Relaxed point defects in La4Gd12Al16O47 (Pm)

Each is one defect in a periodic cell, named by the atoms that it adds and removes. Nearby atoms may have rearranged, and its site needn't be the most stable one. Unless it was free, the lattice is the bulk crystal's, which may come from another functional.

One Gd vacancy (Al32Gd23La8O94, net moment 6 μB), relaxed in r2SCAN:
157
Lattice="7.4654 0 7.4936 7.5198 0 -7.4957 0 14.956 0" pbc="T T T"
Gd 7.465 3.785 -7.334
Gd 7.419 11.186 -7.346
O 9.083 7.48 -5.893
O 9.195 14.954 -5.796
Al 9.397 1.951 -5.553
O 7.49 2.12 -5.554
Al 9.39 13.066 -5.565
O 7.518 12.797 -5.468
O 5.769 14.94 -5.466
O 7.487 5.374 -5.382
O 7.521 9.612 -5.376
O 5.841 7.488 -5.297
Gd 7.701 7.473 -3.884
La 7.497 0.017 -3.789
O 5.374 5.336 -3.755
O 9.547 5.984 -3.77
O 9.68 9.023 -3.771
O 5.379 9.632 -3.752
O 9.376 1.583 -3.694
O 5.598 2.142 -3.731
Gd 7.423 3.821 -3.704
Gd 7.313 11.143 -3.698
O 5.525 12.802 -3.723
Gd 3.688 3.779 -3.641
Gd 3.665 11.18 -3.63
Gd 11.198 11.16 -3.637
O 9.511 13.395 -3.649
O 9.131 11.115 -2.263
O 7.497 9.039 -2.163
O 9.023 3.852 -2.07
O 7.483 5.955 -2.144
O 5.25 7.482 -2.085
O 12.783 7.502 -2.081
O 12.958 14.916 -2.014
O 5.42 14.95 -2.031
O 7.59 1.556 -1.882
Al 5.639 1.926 -1.851
Al 13.074 1.918 -1.879
Al 9.381 2.158 -1.95
Al 1.9 5.624 -1.887
Al 5.629 5.612 -1.885
Al 9.429 5.629 -1.926
Al 13.074 5.596 -1.911
Al 5.627 9.33 -1.881
Al 9.386 9.309 -1.897
Al 9.319 12.82 -1.896
O 7.565 13.364 -1.943
O 11.166 1.833 -1.755
O 3.725 2.135 -1.812
Al 5.63 13.046 -1.841
Al 13.117 13.046 -1.847
O 5.998 3.753 -1.696
O 5.972 11.202 -1.674
O 3.718 12.814 -1.749
O 11.186 12.856 -1.724
O 3.761 5.274 -1.613
O 2.139 7.486 -1.558
O 3.76 9.674 -1.629
O 11.248 9.67 -1.622
O 11.246 5.448 -1.528
O 9.595 7.5 -1.545
Gd 7.614 7.452 -0.196
Gd 3.922 7.457 -0.102
Gd 11.413 7.461 -0.136
La 3.756 0.025 -0.002
La 7.432 0.027 0.041
O 5.663 1.695 -0.003
O 13.148 1.697 0.004
O 1.813 2.071 -0.039
O 9.335 2.059 -0.033
Gd 11.159 3.789 0.025
O 1.621 5.358 -0.024
O 9.116 5.373 0
O 5.886 5.892 -0.017
O 13.393 5.891 -0.009
O 5.901 9.085 -0.019
O 13.394 9.075 -0.008
O 1.629 9.66 -0.007
O 9.109 9.66 -0.016
O 1.753 12.82 -0.005
O 9.249 12.872 -0.038
O 5.711 13.236 0.006
O 13.22 13.231 0.018
La 11.329 0.021 0.051
Gd 7.455 3.786 0.099
Gd 3.608 11.197 0.115
Gd 11.124 11.185 0.13
Gd 3.623 3.767 0.215
Gd 7.369 11.172 0.171
O 5.504 3.781 1.546
O 12.884 3.784 1.572
O 3.751 5.872 1.589
O 11.245 5.908 1.598
O 9.03 7.493 1.649
O 3.749 9.078 1.582
O 11.236 9.088 1.591
O 5.386 11.177 1.596
O 12.914 11.171 1.597
O 9.179 14.942 1.711
O 3.738 1.692 1.766
O 11.238 1.678 1.848
Al 9.375 5.625 1.849
O 11.225 13.228 1.785
O 3.727 13.271 1.773
Al 9.369 1.923 1.89
Al 13.085 1.946 1.88
Al 5.589 1.971 1.889
O 7.51 2.141 1.917
Al 1.887 5.593 1.891
Al 5.622 5.603 1.881
Al 13.107 5.641 1.858
Al 1.885 9.317 1.86
Al 5.611 9.315 1.86
Al 9.352 9.327 1.858
Al 13.112 9.311 1.856
Al 5.576 13.031 1.883
Al 13.086 13.022 1.885
Al 9.348 13.051 1.909
O 2.007 3.76 1.962
O 9.707 3.763 2.039
O 7.476 12.79 1.999
O 5.781 14.939 2.023
O 7.521 5.345 2.104
O 5.82 7.489 2.139
O 7.478 9.633 2.116
O 2.167 11.204 2.121
O 9.645 11.198 2.075
Gd 3.856 7.366 3.581
Gd 7.596 7.418 3.619
Gd 11.33 7.481 3.567
La 7.486 0.042 3.743
La 11.242 0.006 3.712
La 3.81 0.114 3.673
O 5.495 5.463 3.741
O 9.645 5.909 3.728
O 9.636 9.067 3.728
O 5.367 9.619 3.742
O 9.424 1.637 3.788
O 5.655 1.995 3.755
Gd 7.19 3.802 3.808
Gd 7.313 11.168 3.819
O 5.48 12.792 3.765
O 9.465 13.3 3.794
O 9.079 3.821 5.248
O 7.483 9.033 5.34
O 9.108 11.141 5.278
O 7.491 5.921 5.382
O 7.507 13.299 5.533
O 7.509 1.643 5.601
Al 9.304 2.086 5.6
Al 5.604 9.328 5.615
Al 9.359 9.316 5.603
Al 9.301 12.898 5.614
O 5.911 11.192 5.828
O 5.863 3.748 5.864
Gd 7.59 7.447 7.293
La 7.46 0.03 7.471
